Relaxed point defects in OS4Cd5 (I-4)

Each is one defect in a periodic cell, named by the atoms that it adds and removes. Nearby atoms may have rearranged, and its site needn't be the most stable one. Unless it was free, the lattice is the bulk crystal's, which may come from another functional.

One Cd vacancy (Cd29O6S24), relaxed in r2SCAN+rVV10:
59
Lattice="8.9761 0 5.6773 -4.4881 -4.4881 8.5159 13.4642 -4.4881 -14.1932" pbc="T T T"
S 10.846 -3.619 -11.334
Cd 17.893 -4.489 -9.907
O 13.486 -4.489 -8.558
Cd 11.854 -5.357 -7.357
Cd 20.761 -5.312 -7.309
Cd 15.046 -3.645 -7.235
S 10.884 -3.61 -5.812
S 12.581 -7.106 -5.67
S 16.039 -5.357 -5.676
O 8.951 -8.953 -5.648
S 7.16 -5.323 -5.534
S 5.577 -1.976 -5.452
Cd 10.606 -8.109 -4.458
Cd 17.946 -4.564 -4.24
Cd 9.08 -4.328 -4.213
Cd 12.579 -2.872 -4.087
Cd 14.257 -6.102 -4.036
S 15.284 -8.019 -2.751
S 18.87 -6.417 -2.82
S 9.941 -6.272 -2.841
O 13.47 -4.43 -2.806
S 9.053 -2.147 -2.773
Cd 15.138 -3.712 -1.575
Cd 11.816 -5.178 -1.49
Cd 8.236 -7.346 -1.308
Cd 5.809 -3.898 -1.337
Cd 17.135 -7.268 -1.184
S 10.898 -3.329 -0.11
S 3.596 -7.124 0.007
S 12.506 -7.096 0.032
S 7.229 -5.398 -0.019
S 5.422 -1.849 -0.026
Cd 9.124 -4.291 1.295
Cd 7.337 -0.769 1.304
Cd 3.64 -2.815 1.527
Cd 14.253 -6.194 1.614
Cd 5.349 -6.118 1.569
Cd 12.593 -2.929 1.63
O 4.5 -4.446 2.717
S 9.734 -6.278 2.815
S 2.593 -0.899 2.789
O 13.392 -4.578 2.884
S 8.037 -2.64 2.88
S 11.6 -0.972 2.913
Cd 6.107 -3.709 4.048
Cd 11.687 -5.395 4.076
Cd 3.063 -5.278 4.165
Cd 0.795 -1.649 4.406
Cd 9.727 -1.631 4.483
S 6.467 -5.713 5.625
S 1.885 -3.57 5.631
S 10.711 -3.656 5.704
S 5.371 -1.889 5.661
Cd 0.019 -4.453 7.06
Cd 3.676 -2.852 7.311
Cd 9.229 -4.486 7.541
S 7.97 -2.648 8.553
O 4.329 -4.314 8.67
Cd 6.057 -3.858 9.762
